Relaxed point defects in Cu2In2TeS3 (C2)

Each is one defect in a periodic cell, named by the atoms that it adds and removes. Nearby atoms may have rearranged, and its site needn't be the most stable one. Unless it was free, the lattice is the bulk crystal's, which may come from another functional.

One In vacancy (Cu16In15S24Te8), relaxed in r2SCAN:
63
Lattice="0 -11.4307 0 10.2667 0 5.0978 -15.2877 17.146 5.0869" pbc="T T T"
Te -0.014 -1.27 0.046
In -2.009 -3.07 0.7
In -1.976 -8.852 0.786
S 2.479 -10.118 1.425
S 2.505 -4.359 1.382
S -3.912 -1.556 1.407
S -3.879 4.169 1.405
Cu 0.75 -5.702 2.119
Cu -5.676 -2.891 2.129
Cu -5.679 2.856 2.095
Cu 0.591 0.099 2.189
S -1.252 -4.58 2.543
S -1.31 1.212 2.671
Cu -3.197 0.038 2.923
Cu 3.095 -8.494 2.994
Cu 3.152 -2.828 3.003
Cu -3.173 5.607 3.114
S 1.315 -7.256 3.632
S 1.362 -1.509 3.723
S -5.019 1.307 3.686
S -4.981 6.971 3.696
In 5.863 -5.938 4.425
In -0.509 -3.069 4.408
In -6.896 -0.221 4.393
In 5.852 -0.194 4.424
In -6.895 5.457 4.388
Te -2.145 4.148 4.943
Te 3.86 -4.175 5.11
Te -2.522 -1.296 5.099
Te -8.902 1.544 5.119
Te 3.829 1.554 5.081
Te -8.891 7.245 5.089
In -4.333 2.715 5.708
In 1.843 5.404 5.658
In 1.73 -0.117 5.84
In -10.925 5.5 5.782
In -4.486 8.326 5.77
In -10.93 11.203 5.77
S -6.334 4.146 6.476
S 0.01 7.007 6.471
S -6.388 9.868 6.483
S -0.104 1.327 6.562
Cu -1.801 5.612 7.032
Cu -8.183 8.576 7.205
Cu -8.14 14.304 7.194
Cu -1.781 0.007 7.252
S 2.624 -1.711 7.631
S 2.599 3.985 7.626
S -3.737 6.773 7.593
S -10.154 9.709 7.63
S -3.792 12.581 7.634
S -10.138 15.432 7.637
Cu 0.64 2.8 8.074
Cu -5.757 5.712 8.076
Cu 0.659 8.555 8.07
Cu -5.749 11.426 8.072
S -1.136 4.184 8.776
S -7.529 7.035 8.792
S -1.154 9.836 8.796
S -7.527 12.746 8.786
In -3.053 8.301 9.488
In -3.036 14.096 9.472
Te -5.031 10.1 10.173
